Relaxed structures from a DFT study of gaseous AlMe(iBu); name: isobutyl(methyl)aluminium

They can include metastable forms and fragments. An ion may have rearranged or come apart. Learned potentials proposed many of the starting structures.

The neutral form of AlMe(iBu) (1 Al, 5 C and 12 H atoms, doublet), relaxed in ωB97X-D3(BJ):
18
pbc="F F F"
Al -0.97 -0.833 1.087
C -2.307 -0.393 2.463
H -3.14 0.171 2.003
H -1.854 0.274 3.22
H -2.734 -1.261 2.988
C 0.317 -0.39 -2.093
C 0.846 0.484 -0.952
C 2.103 -0.132 -0.332
C -0.236 0.723 0.111
H 0.038 -1.391 -1.717
H 1.074 -0.53 -2.881
H -0.577 0.057 -2.557
H 1.136 1.459 -1.389
H 2.902 -0.265 -1.079
H 2.5 0.5 0.48
H 1.877 -1.126 0.095
H -1.111 1.236 -0.337
H 0.135 1.417 0.892

The cation of AlMe(iBu) (1 Al, 5 C and 12 H atoms, charge +1, singlet), relaxed in ωB97X-D3(BJ):
18
pbc="F F F"
Al -0.847 0.327 0.822
C -1.8 -0.833 1.999
H -2.886 -0.754 1.823
H -1.606 -0.558 3.05
H -1.503 -1.884 1.857
C -0.086 -0.457 -1.654
C 0.854 0.544 -0.973
C 1.706 -0.169 0.084
C 0.003 1.636 -0.276
H -0.784 -0.964 -0.926
H 0.45 -1.296 -2.121
H -0.73 0.022 -2.407
H 1.519 0.985 -1.732
H 2.294 -1 -0.332
H 2.381 0.522 0.609
H 1.082 -0.664 0.884
H -0.662 2.169 -0.971
H 0.614 2.375 0.264

The anion of AlMe(iBu) (1 Al, 5 C and 12 H atoms, charge -1, singlet), relaxed in ωB97X-D3(BJ):
18
pbc="F F F"
Al -0.339 -2.174 0.449
C 1.115 -3.134 -0.623
H 2.106 -2.752 -0.298
H 1.13 -4.233 -0.509
H 1.03 -2.904 -1.706
C -0.165 1.207 1.626
C -0.753 0.887 0.247
C -0.737 2.141 -0.641
C -0.039 -0.318 -0.375
H 0.904 1.474 1.536
H -0.686 2.05 2.115
H -0.236 0.326 2.285
H -1.814 0.607 0.405
H -1.194 1.933 -1.624
H 0.302 2.47 -0.824
H -1.284 2.986 -0.181
H 1.049 -0.106 -0.458
H -0.389 -0.46 -1.423
